Relaxed point defects in Ti5Sc2Al13 (P4/mmm)

Each is one defect in a periodic cell, named by the atoms that it adds and removes. Nearby atoms may have rearranged, and its site needn't be the most stable one. Unless it was free, the lattice is the bulk crystal's, which may come from another functional.

One interstitial H atom (Al52HSc8Ti20, net moment 1.4 μB), relaxed in r2SCAN with the lattice free:
81
Lattice="-4.0065 -4.0065 0 0 -8.013 0 0 20.0324 40.9865" pbc="T T T"
Al -2.001 -6.011 2.125
Al -2.001 -2.005 2.125
Sc -4.005 -8.014 2.31
Sc -4.005 -4.008 2.31
Al -4.005 -6.011 4.323
Al -2.001 -4.008 4.323
Al -4.005 -2.005 4.323
Al -2.001 -0.001 4.323
Ti -4.005 -8.014 6.287
Al -2.001 -6.011 6.311
Ti -4.005 -4.008 6.287
Al -2.001 -2.005 6.311
Al -4.005 -6.011 8.263
Al -2.001 -4.008 8.263
Al -4.005 -2.005 8.263
Al -2.001 -0.001 8.263
Ti -4.005 -4.008 10.233
Al -2.001 -2.005 10.232
Ti -4.005 -0.001 10.232
Al -2.001 2.002 10.232
Al -4.005 -6.011 12.202
Al -2.001 -4.008 12.202
Al -4.005 -2.004 12.202
Al -2.002 -0.001 12.202
Ti -4.005 -4.008 14.179
Al -2.001 -2.005 14.155
Ti -4.005 -0.001 14.176
Al -2.001 2.002 14.155
Al -4.005 -2.004 16.143
Al -2.002 -0.001 16.143
Al -4.005 2.001 16.143
Al -2.001 4.005 16.143
Sc -4.005 -0.001 18.14
Sc -4.005 4.005 18.148
Al -2.001 2.002 18.368
Al -2.001 6.008 18.368
H -4.005 -0.001 20.484
Ti -4.005 2.021 20.484
Ti -2.02 4.005 20.484
Ti -4.005 5.989 20.484
Ti -1.982 8.012 20.484
Al -2.001 2.002 22.6
Al -2.001 6.008 22.6
Sc -4.005 -0.001 22.829
Sc -4.005 4.005 22.82
Al -4.005 2.001 24.826
Al -2.001 4.005 24.826
Al -4.005 6.009 24.826
Al -2.002 8.012 24.826
Ti -4.005 4.005 26.79
Al -2.001 6.008 26.813
Ti -4.005 8.012 26.792
Al -2.001 10.015 26.813
Al -4.005 6.009 28.766
Al -2.002 8.012 28.766
Al -4.005 10.015 28.766
Al -2.001 12.018 28.766
Ti -4.005 4.005 30.735
Al -2.001 6.008 30.736
Ti -4.005 8.012 30.737
Al -2.001 10.015 30.736
Al -4.005 6.008 32.706
Al -2.001 8.012 32.706
Al -4.005 10.015 32.706
Al -2.001 12.018 32.706
Ti -4.005 8.012 34.682
Al -2.001 10.015 34.657
Ti -4.005 12.018 34.682
Al -2.001 14.021 34.657
Al -4.005 6.008 36.646
Al -2.001 8.012 36.646
Al -4.005 10.015 36.646
Al -2.001 12.018 36.646
Sc -4.005 8.012 38.659
Sc -4.005 12.018 38.658
Al -2.001 10.015 38.843
Al -2.001 14.021 38.843
Ti -4.005 10.015 40.977
Ti -2.001 12.018 40.977
Ti -4.005 14.021 40.977
Ti -2.001 16.025 40.977
